Relaxed crystal structures

AuCl (Cmcm), relaxed in rev-vdW-DF2:
{"group": "Cmcm", "cell": {"a": 3.457, "b": 9.504, "c": 6.076}, "sites": [["Au", "4a", 0, 0, 0], ["Cl", "4c", 0, 0.1852, 0.25]]}

NaAuCl2 (C2/m), relaxed in r2SCAN+rVV10:
{"group": "C2/m", "cell": {"a": 6.663, "b": 4.127, "c": 7.933, "beta": 113.59}, "sites": [["Na", "2a", 0, 0, 0], ["Au", "2c", 0, 0, 0.5], ["Cl", "4i", 0.7499, 0, 0.2023]]}

Au3AlCl6 (C2/m), relaxed in r2SCAN+rVV10:
{"group": "C2/m", "cell": {"a": 5.936, "b": 10.501, "c": 7.508, "beta": 108.51}, "sites": [["Al", "2a", 0, 0, 0], ["Au", "2d", 0.5, 0, 0.5], ["Au", "4h", 0, 0.1417, 0.5], ["Cl", "4i", 0.4004, 0, 0.1786], ["Cl", "8j", 0.9142, 0.1622, 0.1797]]}

Au3RhCl6 (C2/m), relaxed in r2SCAN+rVV10:
{"group": "C2/m", "cell": {"a": 5.88, "b": 10.409, "c": 7.501, "beta": 107.54}, "sites": [["Rh", "2a", 0, 0, 0], ["Au", "2d", 0.5, 0, 0.5], ["Au", "4h", 0, 0.1399, 0.5], ["Cl", "4i", 0.4012, 0, 0.1801], ["Cl", "8j", 0.9086, 0.1638, 0.1816]]}

CoAu3Cl6 (C2/m), relaxed in r2SCAN+rVV10:
{"group": "C2/m", "cell": {"a": 5.819, "b": 10.279, "c": 7.378, "beta": 107.15}, "sites": [["Co", "2a", 0, 0, 0], ["Au", "2d", 0.5, 0, 0.5], ["Au", "4h", 0, 0.1416, 0.5], ["Cl", "4i", 0.3885, 0, 0.175], ["Cl", "8j", 0.9083, 0.16, 0.1763]]}
